Relaxed surfaces of Sr3TaO6 (P21/c)

Miller indices refer to the conventional cell with roughly a = 5.9 Å, b = 6.2 Å, c = 10.3 Å, beta = 124.7°. A slab's termination, or an adsorbate's site, needn't be the most stable one. Unless it was free, the lattice is the bulk crystal's, which may come from another functional.

A (12-1) slab (48 O, 24 Sr and 8 Ta atoms, net moment 3.9 μB), relaxed in r2SCAN with the first 31 atoms held:
80
Lattice="8.4082 0 0 0.122 13.2916 0 0 0 26.101" pbc="T T F"
O 3.908 8.513 11.041
O 0.448 2.1 11.162
Sr 6.44 3.74 11.16
O 0.697 8.048 11.205
O 2.477 10.875 11.417
O 3.66 2.23 11.638
Sr 2.205 0.009 11.941
O 1.94 5.662 12.166
Ta 0.091 6.404 12.181
Sr 4.296 6.404 12.181
O 6.651 7.145 12.195
Sr 6.386 12.798 12.421
O 4.931 10.577 12.723
O 6.114 1.932 12.944
O 7.895 4.76 13.157
Sr 2.151 9.067 13.202
O 8.143 10.707 13.199
O 4.683 4.295 13.321
Sr 0.061 2.368 13.545
Ta 4.265 2.368 13.545
O 3.847 0.441 13.769
O 0.509 7.32 13.891
Sr 6.501 8.96 13.888
O 0.758 13.267 13.933
O 2.416 2.803 14.146
O 3.721 7.45 14.366
Sr 2.266 5.229 14.669
O 2.001 10.882 14.895
Ta 0.152 11.623 14.909
Sr 4.357 11.623 14.909
O 6.712 12.365 14.924
O 4.265 3.394 7.812
O 5.914 6.036 7.867
Sr 8.418 5.244 8.032
O 8.368 13.194 7.955
O 2.623 5.964 8.13
O 8.351 8.468 8.23
Ta 4.323 5.133 8.303
O 0.383 9.721 8.363
O 0.475 3.029 8.536
Sr 1.964 11.885 8.657
Sr 6.403 11.979 8.757
O 3.673 10.234 8.936
Sr 2.321 8.16 9.311
O 2.025 0.761 9.414
Ta 0.11 1.401 9.397
Sr 4.261 1.507 9.449
O 6.613 1.551 9.62
Sr 6.403 7.691 9.848
O 4.501 5.019 10.15
O 8.347 12.572 10.137
O 6.213 10.07 10.193
O 8.077 5.55 10.352
O 4.701 12.412 10.445
Sr 2.032 3.847 10.7
Ta 4.319 10.443 10.838
Sr 8.479 10.316 10.996
Sr 6.238 4.977 14.973
O 4.86 2.498 15.593
O 6.184 7.358 15.75
Sr 2.119 0.912 15.784
O 8.417 2.232 15.97
O 8.052 9.897 15.999
O 4.465 9.595 16.127
Sr 0.17 7.503 16.258
Ta 4.18 7.575 16.262
O 0.193 5.065 16.385
O 4.056 5.612 16.402
Sr 6.51 0.85 16.461
O 0.56 12.454 16.655
O 2.461 7.963 17.04
Sr 2.142 10.393 17.135
Ta 0.183 3.463 17.322
O 3.744 12.523 17.293
Sr 6.246 10.027 17.5
Sr 4.301 3.657 17.632
O 5.069 12.355 17.606
O 5.475 7.755 17.867
O 1.888 3.05 17.966
O 6.94 3.169 18.143

A (010) slab (24 O, 12 Sr and 4 Ta atoms), relaxed in r2SCAN with the first 16 atoms held:
40
Lattice="5.8901 0 0 -0.087 8.4077 0 0 0 27.8883" pbc="T T F"
O 3.59 1.856 12.074
Sr 5.713 6.377 12.076
Ta 2.945 0 12.405
Sr 2.902 4.204 12.405
Sr 0.09 2.031 12.734
O 2.213 6.552 12.736
O 4.466 8.007 13.496
O 4.835 4.799 13.857
O 1.934 0.595 14.031
O 1.565 3.803 14.392
O 5.202 2.348 15.153
Sr 2.992 6.234 15.154
Sr 0 0 15.483
Ta -0.044 4.204 15.483
Sr 2.811 2.173 15.813
O 0.601 6.06 15.814
O 1.738 3.953 8.424
O 5.542 5.922 8.402
O 5.253 2.349 8.819
Sr 3.014 5.978 9.168
Sr 5.805 0.074 9.372
Ta 0.105 3.991 9.377
O 0.526 6.159 9.593
Sr 2.968 2.236 9.815
O 4.274 4.449 10.343
O 3.838 7.852 10.59
O 0.982 3.607 10.988
O 1.346 0.414 11.173
O 4.248 4.618 16.716
O 3.883 7.81 16.9
O 0.936 3.648 17.298
O 1.372 0.245 17.546
Sr -0.02 6.44 18.073
O 3.514 1.955 18.295
Sr 2.817 4.278 18.517
Ta 3.006 8.195 18.511
Sr 0.113 1.774 18.721
O 2.265 6.553 19.07
O 2.64 1.718 19.487
O 4.639 8.157 19.464

A (11-1) slab (36 O, 18 Sr and 6 Ta atoms, net moment 4 μB), relaxed in r2SCAN with the first 24 atoms held:
60
Lattice="8.4082 0 0 0.061 8.5205 0 0 0 27.8647" pbc="T T F"
O 6.175 7.923 11.653
O 0.697 5.752 11.963
O 3.908 6.245 11.956
O 1.94 3.184 12.11
Ta 0.091 3.882 12.361
Sr 4.296 3.882 12.361
Sr 0.122 8.143 12.361
Ta 4.326 8.143 12.361
O 6.651 4.58 12.612
O 4.683 1.519 12.766
O 7.895 2.012 12.759
O 2.477 8.363 13.069
Sr 2.151 6.079 14.181
O 4.931 7.662 14.211
Sr 2.266 1.973 14.342
O 0.509 4.203 14.274
Sr 6.325 1.343 14.636
O 8.143 7.633 14.704
O 3.721 4.174 14.767
Sr 6.501 5.757 14.797
O 6.175 3.473 15.909
O 0.697 1.303 16.219
O 3.908 1.796 16.212
O 2.001 7.256 16.366
O 4.55 2.589 7.362
O 1.958 7.984 7.578
O 0.799 1.538 7.875
Sr 4.423 8.492 7.892
Sr 0.153 3.934 8.075
O 4.889 5.793 8.127
O 6.681 0.294 8.379
Ta 4.231 4.063 8.402
Ta 0.137 8.28 8.374
O 8.372 6.352 8.528
O 2.415 4.193 8.825
O 4.999 3.621 10.028
O 0.554 0.02 10.135
Sr 2.072 1.917 10.139
Sr 2.238 6.412 10.172
O 3.76 0.092 10.369
O 8.102 3.54 10.367
Sr 6.491 5.856 10.42
Sr 6.399 1.643 10.634
Ta 4.32 3.697 16.541
Sr 4.356 7.908 16.451
Sr 0.129 3.665 16.553
Ta 0.125 7.959 16.575
O 6.601 0.03 16.859
O 4.636 5.593 17.078
O 8.08 6.041 17.114
O 2.508 3.801 17.496
Sr 2.222 1.499 18.149
Sr 2.065 6.018 18.317
O 5.167 3.189 18.446
O 0.53 8.343 18.553
Sr 6.367 5.375 18.685
Sr 6.733 1.274 18.853
O 7.844 3.416 18.984
O 3.802 7.971 19.113
O 5.072 7.766 19.49

A (10-1) slab (24 O, 12 Sr and 4 Ta atoms, net moment 4 μB), relaxed in r2SCAN with the first 16 atoms held:
40
Lattice="6.1571 0 0 0 8.4082 0 0 0 26.9163" pbc="T T F"
O 5.826 6.114 11.322
Sr 2.749 2.09 11.874
Sr 0 0.061 11.986
Ta 0 4.265 11.986
Sr 3.408 6.44 12.097
O 0.331 2.416 12.65
O 1.626 4.87 12.991
O 1.987 8.082 13.327
O 5.066 4.683 13.59
O 4.705 7.895 13.926
O 3.409 1.94 14.267
Sr 0.329 6.325 14.819
Ta 3.079 0.091 14.931
Sr 3.079 4.296 14.931
Sr 5.828 2.266 15.042
O 2.748 6.651 15.595
O 5.732 4.362 8.086
O 5.02 0.073 8.316
O 2.759 1.803 8.442
Sr 3.296 4.193 8.914
O 2.824 6.654 8.853
Sr 0.236 2.101 8.951
Sr 0.326 6.574 9.031
Ta 3.315 0.086 9.137
O 1.422 0.273 10.046
O 1.3 3.908 10.419
O 4.007 0.23 10.866
O 4.637 3.59 10.857
O 0.928 4.127 16.05
O 1.559 0.766 16.06
O 4.378 0.448 16.497
O 4.501 4.083 16.871
Ta 0.236 4.271 17.779
Sr 3.404 6.191 17.885
Sr 0.217 0.164 18.002
Sr 3.315 2.256 17.965
O 5.903 6.111 18.064
O 5.838 2.553 18.474
O 1.942 4.284 18.6
O 2.653 8.402 18.83

A (010) slab (24 O, 12 Sr and 4 Ta atoms, net moment 4 μB), relaxed in r2SCAN:
40
Lattice="5.8901 0 0 -0.087 8.4077 0 0 0 27.5399" pbc="T T F"
O 2.575 0.075 8.227
O 1.672 4.144 8.414
O 5.309 2.478 8.705
Sr 0.059 0.141 8.976
Sr 2.702 6.197 9.215
Sr 2.994 2.304 9.329
Ta 0.062 4.121 9.43
O 0.156 6.134 9.354
O 4.129 4.5 10.196
O 3.916 8.151 10.518
O 1.222 0.289 11.134
O 0.854 3.67 11.056
O 3.586 1.764 11.725
Sr 5.673 6.436 11.853
Sr 2.918 4.083 12.272
O 2.306 6.469 12.287
Ta 2.739 8.373 12.274
Sr 0.016 1.893 12.596
O 4.416 8.019 13.278
O 4.796 4.805 13.71
O 1.895 0.601 13.83
O 1.514 3.816 14.262
Sr 2.917 6.097 14.944
O 5.294 2.265 15.253
Ta 5.727 4.169 15.266
Sr -0.07 8.287 15.268
Sr 2.772 2.232 15.687
O 0.597 5.967 15.815
O 4.123 4.493 16.406
O 3.756 7.873 16.484
O 1.014 3.948 17.022
O 1.227 0.296 17.343
Ta 2.964 8.324 18.11
O 3.145 1.93 18.186
Sr 0.006 6.508 18.211
Sr 5.691 1.993 18.325
Sr 2.961 4.345 18.564
O 2.321 6.682 18.835
O 4.573 8.348 19.126
O 5.477 4.278 19.313
